Relaxed crystal structures

Ti4ZnIn3 (P4/mmm), relaxed in PBEsol:
{"group": "P4/mmm", "cell": {"a": 2.93, "c": 16.332}, "sites": [["Ti", "2g", 0, 0, 0.1083], ["Ti", "2g", 0, 0, 0.3701], ["Zn", "1c", 0.5, 0.5, 0], ["In", "1d", 0.5, 0.5, 0.5], ["In", "2h", 0.5, 0.5, 0.24]]}

Ti4Re3Ni (P4/mmm), relaxed in r2SCAN:
{"group": "P4/mmm", "cell": {"a": 3.101, "c": 12.18}, "sites": [["Ti", "2g", 0, 0, 0.1276], ["Ti", "2g", 0, 0, 0.3769], ["Re", "1c", 0.5, 0.5, 0], ["Re", "2h", 0.5, 0.5, 0.2578], ["Ni", "1d", 0.5, 0.5, 0.5]]}

Ti4Re3Ni (Im-3m), relaxed in r2SCAN:
{"group": "Im-3m", "cell": {"a": 6.158}, "sites": [["Ti", "8c", 0.25, 0.25, 0.25], ["Re", "6b", 0, 0.5, 0.5], ["Ni", "2a", 0, 0, 0]]}

Ti4Ta3Ni (Im-3m), relaxed in r2SCAN:
{"group": "Im-3m", "cell": {"a": 6.399}, "sites": [["Ti", "8c", 0.25, 0.25, 0.25], ["Ta", "6b", 0, 0.5, 0.5], ["Ni", "2a", 0, 0, 0]]}

Ti4Zn3Al (Pmmm), relaxed in PBEsol:
{"group": "Pmmm", "cell": {"a": 3.888, "b": 3.935, "c": 7.866}, "sites": [["Ti", "1a", 0, 0, 0], ["Ti", "1c", 0, 0, 0.5], ["Ti", "2r", 0, 0.5, 0.247], ["Zn", "1f", 0.5, 0.5, 0], ["Zn", "2s", 0.5, 0, 0.25], ["Al", "1h", 0.5, 0.5, 0.5]]}
